Relaxed point defects in RbSnIO6 (P6322)

Each is one defect in a periodic cell, named by the atoms that it adds and removes. Nearby atoms may have rearranged, and its site needn't be the most stable one. Unless it was free, the lattice is the bulk crystal's, which may come from another functional.

One interstitial I atom (I9O48Rb8Sn8, charge +5), loosely relaxed in r2SCAN:
73
Lattice="10.6111 0 0 5.3056 9.1895 0 0 0 12.6526" pbc="T T T"
Rb 13.123 4.54 0.039
Rb 8.156 5.01 0.014
Rb 5.448 9.083 0.037
Rb 11.098 7.476 0.052
O 4.486 2.376 0.85
O 6.94 2.582 1.292
O 4.734 4.967 1.846
O 12.705 9.11 1.88
O 9.475 1.647 1.97
O 2.261 0.142 2.11
O 12.125 2.671 2.107
O 6.949 6.464 2.116
O 9.898 4.923 2.193
O 4.487 7.552 2.24
O 12.165 6.199 2.298
O 9.846 7.563 2.467
Sn 5.289 3.226 2.686
I 7.896 1.377 2.915
Sn 10.353 3.178 3.115
I 5.401 6.194 3.156
I 2.261 1.494 3.341
Sn 13.33 7.551 3.293
I 10.654 6.154 3.447
Sn 8.035 7.655 3.41
O 6.167 1.625 3.579
O 3.608 2.664 3.732
O 8.446 2.873 3.892
O 6.03 4.608 3.987
O 8.407 0.189 4.227
O 3.883 6.173 4.274
O 11.401 1.795 4.377
O 11.143 4.602 4.385
O 6.275 7.299 4.401
O 2.937 0.24 4.538
O 9.133 6.334 4.535
O 11.686 7.281 4.532
Rb 5.379 0.147 6.356
Rb 7.89 4.512 6.354
Rb 2.681 4.577 6.358
Rb 15.821 9.089 6.39
O 8.865 6.412 8.312
O 11.229 4.418 8.383
O 14.211 6.414 8.423
O 6.44 7.538 8.403
O 11.766 7.539 8.365
O 8.614 9.104 8.434
O 11.379 1.775 8.487
O 5.906 4.476 8.51
O 13.918 9.078 8.476
O 3.753 2.787 8.624
O 8.98 2.979 8.628
O 6.298 1.903 8.798
Sn 10.623 6.124 9.343
Sn 2.482 1.422 9.531
Sn 5.32 6.24 9.535
I 7.997 7.622 9.457
I 13.26 7.638 9.499
I 10.615 3.111 9.589
I 5.236 3.163 9.602
Sn 8.122 1.455 9.66
O 7.089 6.363 10.543
O 12.357 6.357 10.513
O 9.532 7.458 10.515
O 12.206 2.903 10.609
O 10.093 4.562 10.643
O 14.765 7.517 10.637
O 7.363 8.982 10.633
O 4.695 4.516 10.722
O 12.607 9.063 10.663
O 9.762 1.878 10.775
O 4.531 1.855 10.912
O 6.795 2.806 11.261
I 5.854 1.712 12.494

One interstitial I atom (I9O48Rb8Sn8, charge +4, atomic moments summing to 0.9 μB), loosely relaxed in r2SCAN:
73
Lattice="10.6111 0 0 5.3056 9.1895 0 0 0 12.6526" pbc="T T T"
Rb 13.222 4.562 0.036
Rb 8.079 4.966 0.002
Rb 11.139 7.382 0.07
Rb 5.413 9.064 0.057
O 4.543 2.46 0.85
O 7.005 2.522 1.523
O 4.752 4.949 1.919
O 12.677 9.073 1.942
O 9.486 1.58 2.03
O 2.286 0.134 2.11
O 12.125 2.656 2.105
O 9.913 4.898 2.185
O 6.955 6.448 2.16
O 12.19 6.172 2.331
O 4.494 7.532 2.277
O 9.86 7.538 2.472
Sn 5.362 3.195 2.723
I 7.851 1.393 2.93
Sn 10.337 3.134 3.112
I 5.405 6.185 3.211
I 2.286 1.495 3.335
Sn 13.327 7.57 3.328
Sn 8.052 7.647 3.425
I 10.662 6.123 3.452
O 6.157 1.602 3.728
O 3.613 2.682 3.721
O 8.47 2.856 3.939
O 6.032 4.612 4.058
O 8.395 0.192 4.259
O 3.882 6.193 4.322
O 11.44 1.789 4.388
O 11.135 4.563 4.381
O 6.29 7.317 4.436
O 2.976 0.239 4.529
O 9.133 6.299 4.534
O 11.675 7.243 4.557
Rb 5.406 0.184 6.34
Rb 2.684 4.556 6.344
Rb 7.941 4.447 6.352
Rb 15.757 9.174 6.397
O 5.625 4.673 8.127
O 8.889 6.381 8.305
O 14.127 6.601 8.274
O 6.498 7.636 8.325
O 8.462 0.029 8.442
O 11.317 4.372 8.441
O 11.648 7.574 8.364
O 8.735 9.077 8.534
O 11.48 1.728 8.562
O 6.415 2.06 8.572
O 3.735 2.749 8.561
O 9.056 2.991 8.673
I 5.254 3.36 9.356
Sn 10.637 6.066 9.362
Sn 5.245 6.392 9.352
I 13.176 7.739 9.433
I 8.013 7.585 9.451
Sn 2.599 1.384 9.649
I 10.681 3.054 9.639
Sn 8.049 1.556 9.734
O 7.017 6.283 10.392
O 4.563 4.731 10.494
O 12.389 6.392 10.467
O 14.733 7.663 10.506
O 9.492 7.323 10.573
O 12.503 9.101 10.638
O 12.251 2.844 10.695
O 10.156 4.515 10.692
O 7.363 8.903 10.66
O 9.774 1.836 10.792
O 4.476 1.737 10.977
O 6.902 2.593 11.465
I 5.699 1.569 12.396
